Relaxed surfaces of Zn2VN3 (Cmc21)

Miller indices refer to the conventional cell with roughly a = 9.5 Å, b = 5.6 Å, c = 5.2 Å. A slab's termination, or an adsorbate's site, needn't be the most stable one. Unless it was free, the lattice is the bulk crystal's, which may come from another functional.

A (100) slab (18 N, 6 V and 12 Zn atoms), relaxed in r2SCAN:
36
Lattice="5.2253 0 0 0 5.5551 0 0 0 27.1904" pbc="T T F"
N 4.644 1.008 7.407
N 2.032 4.547 7.407
Zn 2.747 0.773 7.557
Zn 0.134 4.782 7.557
N 1.804 1.947 8.836
V 5.16 1.886 8.815
N 4.416 3.608 8.836
V 2.547 3.669 8.815
N 4.629 1.018 10.287
N 2.017 4.537 10.287
Zn 2.612 0.893 10.467
Zn 5.225 4.662 10.467
Zn 5.218 1.869 12.004
Zn 2.605 3.686 12.004
N 2.013 1.774 12.154
N 4.625 3.781 12.154
N 4.413 0.809 13.595
V 2.548 0.902 13.595
N 1.8 4.746 13.595
V 5.161 4.653 13.595
N 2.013 1.774 15.037
N 4.625 3.781 15.037
Zn 5.218 1.869 15.186
Zn 2.605 3.686 15.186
Zn 2.612 0.893 16.724
Zn 5.225 4.662 16.724
N 4.629 1.018 16.903
N 2.017 4.537 16.903
N 1.804 1.947 18.354
V 5.16 1.886 18.376
N 4.416 3.608 18.354
V 2.547 3.669 18.376
Zn 2.747 0.773 19.634
Zn 0.134 4.782 19.634
N 4.644 1.008 19.784
N 2.032 4.547 19.784
